Relaxed structures: Fm-3m Pt(111) on Fm-3m RbBr(100)

14 cells of Pt(111) on 4 of RbBr(100), with [1-21] along [011]; the film is strained by +0.6% and −0.4% in the plane and +0.1% along its normal. The learned potential PET-MAD placed the film on the substrate, for up to three pairs of terminations. DFT then relaxed up to 6 Å on each side of the interface, with the rest of the substrate held and the rest of the film rigid, and the same atoms of each slab alone.

The interface (Br24Pt84Rb24), relaxed in r2SCAN+rVV10:
132
Lattice="4.8483 0 0 0 19.3932 0 0 0 44.8" pbc="T T F"
Br 4.847 -0.001 6.645
Rb 2.424 2.425 6.646
Br 4.847 4.847 6.645
Rb 2.424 7.273 6.646
Br 4.847 9.696 6.645
Rb 2.424 12.121 6.646
Br 4.847 14.544 6.645
Rb 2.424 16.969 6.646
Rb 0.011 0.009 10.06
Br 2.419 2.424 10.068
Rb 0.011 4.857 10.06
Br 2.419 7.273 10.068
Rb 0.011 9.705 10.06
Br 2.419 12.121 10.068
Rb 0.011 14.554 10.06
Br 2.419 16.969 10.068
Br 0 0 13.5
Rb 2.424 2.424 13.5
Br 0 4.848 13.5
Rb 2.424 7.272 13.5
Br 0 9.697 13.5
Rb 2.424 12.121 13.5
Br 0 14.545 13.5
Rb 2.424 16.969 13.5
Rb 0 0 16.928
Br 2.424 2.424 16.928
Rb 0 4.848 16.928
Br 2.424 7.272 16.928
Rb 0 9.697 16.928
Br 2.424 12.121 16.928
Rb 0 14.545 16.928
Br 2.424 16.969 16.928
Rb 2.402 2.443 20.334
Br 4.827 4.851 20.282
Rb 2.403 7.257 20.339
Br 4.827 9.724 20.342
Br 4.826 19.37 20.336
Rb 2.402 12.105 20.407
Br 4.826 14.547 20.398
Rb 2.4 16.991 20.404
Rb 4.795 0.162 23.742
Br 2.371 2.502 23.698
Rb 4.803 4.837 23.688
Br 2.37 7.176 23.711
Rb 4.794 9.527 23.749
Rb 4.78 14.546 23.804
Br 2.336 12.011 24.016
Br 2.337 17.083 24.015
Pt 2.284 11.802 26.713
Pt 2.284 17.332 26.711
Pt 2.28 0.732 26.841
Pt 2.274 3.481 26.796
Pt 2.274 6.265 26.789
Pt 2.281 9.014 26.843
Pt 4.705 2.106 26.852
Pt 4.691 4.872 26.891
Pt 4.705 7.639 26.853
Pt 4.702 10.404 26.887
Pt 4.712 13.186 26.878
Pt 2.287 14.567 26.86
Pt 4.711 15.949 26.876
Pt 4.701 18.733 26.886
Pt 3.91 0.72 29.139
Pt 1.489 2.102 29.133
Pt 3.895 3.483 29.132
Pt 1.489 4.87 29.112
Pt 3.893 6.256 29.131
Pt 1.488 7.637 29.132
Pt 3.911 9.02 29.141
Pt 1.486 10.419 29.103
Pt 3.873 11.793 29.105
Pt 1.489 13.172 29.116
Pt 3.92 14.567 29.148
Pt 1.489 15.961 29.115
Pt 3.873 17.34 29.104
Pt 1.487 18.712 29.101
Pt 0.682 11.796 31.349
Pt 0.682 17.334 31.349
Pt 0.703 0.705 31.365
Pt 3.126 2.096 31.369
Pt 0.698 3.482 31.361
Pt 3.116 4.869 31.371
Pt 0.697 6.255 31.36
Pt 3.126 7.641 31.369
Pt 0.703 9.031 31.366
Pt 3.109 10.415 31.362
Pt 3.117 13.177 31.362
Pt 0.709 14.565 31.369
Pt 3.117 15.954 31.362
Pt 3.109 18.715 31.362
Pt 2.324 0.713 33.595
Pt 4.748 2.098 33.595
Pt 2.324 3.484 33.595
Pt 4.748 4.869 33.595
Pt 2.324 6.254 33.595
Pt 4.748 7.639 33.595
Pt 2.324 9.024 33.595
Pt 4.748 10.41 33.595
Pt 2.324 11.795 33.595
Pt 4.748 13.18 33.595
Pt 2.324 14.565 33.595
Pt 4.748 15.951 33.595
Pt 2.324 17.336 33.595
Pt 4.748 18.721 33.595
Pt 3.938 0.713 35.844
Pt 1.514 2.098 35.844
Pt 3.938 3.483 35.844
Pt 1.514 4.868 35.844
Pt 3.938 6.254 35.844
Pt 1.514 7.639 35.844
Pt 3.938 9.024 35.844
Pt 1.514 10.409 35.844
Pt 3.938 11.794 35.844
Pt 1.514 13.18 35.844
Pt 3.938 14.565 35.844
Pt 1.514 15.95 35.844
Pt 3.938 17.335 35.844
Pt 1.514 18.721 35.844
Pt 0.702 0.715 38.133
Pt 3.126 2.101 38.133
Pt 0.702 3.486 38.133
Pt 3.126 4.871 38.133
Pt 0.702 6.256 38.133
Pt 3.126 7.642 38.133
Pt 0.702 9.027 38.133
Pt 3.126 10.412 38.133
Pt 0.702 11.797 38.133
Pt 3.126 13.183 38.133
Pt 0.702 14.568 38.133
Pt 3.126 15.953 38.133
Pt 0.702 17.338 38.133
Pt 3.126 18.723 38.133

The strained slab of Fm-3m Pt(111) alone (Pt84), relaxed in r2SCAN+rVV10:
84
Lattice="4.8483 0 0 0 19.3932 0 0 0 25.6" pbc="T T F"
Pt 2.329 0.721 7.169
Pt 4.754 2.106 7.17
Pt 2.33 3.492 7.17
Pt 4.754 4.877 7.17
Pt 2.33 6.262 7.169
Pt 4.754 7.647 7.169
Pt 2.33 9.033 7.169
Pt 4.754 10.418 7.169
Pt 2.33 11.803 7.169
Pt 4.754 13.188 7.169
Pt 2.33 14.574 7.17
Pt 4.754 15.959 7.17
Pt 2.33 17.344 7.169
Pt 4.754 18.729 7.169
Pt 3.934 0.714 9.45
Pt 1.512 2.099 9.45
Pt 3.936 3.484 9.45
Pt 1.511 4.87 9.45
Pt 3.935 6.255 9.45
Pt 1.511 7.64 9.45
Pt 3.935 9.025 9.45
Pt 1.511 10.411 9.45
Pt 3.935 11.796 9.449
Pt 1.512 13.181 9.45
Pt 3.936 14.566 9.45
Pt 1.512 15.952 9.45
Pt 3.934 17.337 9.449
Pt 1.509 18.722 9.449
Pt 0.708 0.708 11.691
Pt 3.133 2.094 11.691
Pt 0.709 3.479 11.691
Pt 3.133 4.864 11.691
Pt 0.709 6.249 11.691
Pt 3.133 7.634 11.691
Pt 0.709 9.02 11.691
Pt 3.133 10.405 11.691
Pt 0.709 11.79 11.691
Pt 3.133 13.175 11.691
Pt 0.709 14.561 11.691
Pt 3.133 15.946 11.691
Pt 0.709 17.331 11.691
Pt 3.132 18.716 11.691
Pt 2.325 0.705 13.925
Pt 4.749 2.091 13.925
Pt 2.325 3.476 13.925
Pt 4.749 4.861 13.925
Pt 2.325 6.246 13.925
Pt 4.749 7.632 13.925
Pt 2.325 9.017 13.925
Pt 4.749 10.402 13.925
Pt 2.325 11.787 13.925
Pt 4.749 13.172 13.925
Pt 2.325 14.558 13.925
Pt 4.749 15.943 13.925
Pt 2.325 17.328 13.925
Pt 4.749 18.713 13.925
Pt 3.938 0.705 16.174
Pt 1.514 2.09 16.174
Pt 3.938 3.475 16.174
Pt 1.514 4.861 16.174
Pt 3.938 6.246 16.174
Pt 1.514 7.631 16.174
Pt 3.938 9.016 16.174
Pt 1.514 10.402 16.174
Pt 3.938 11.787 16.174
Pt 1.514 13.172 16.174
Pt 3.938 14.557 16.174
Pt 1.514 15.942 16.174
Pt 3.938 17.328 16.174
Pt 1.514 18.713 16.174
Pt 0.703 0.708 18.462
Pt 3.127 2.093 18.462
Pt 0.703 3.478 18.462
Pt 3.127 4.863 18.462
Pt 0.703 6.249 18.462
Pt 3.127 7.634 18.462
Pt 0.703 9.019 18.462
Pt 3.127 10.404 18.462
Pt 0.703 11.79 18.462
Pt 3.127 13.175 18.462
Pt 0.703 14.56 18.462
Pt 3.127 15.945 18.462
Pt 0.703 17.33 18.462
Pt 3.127 18.716 18.462
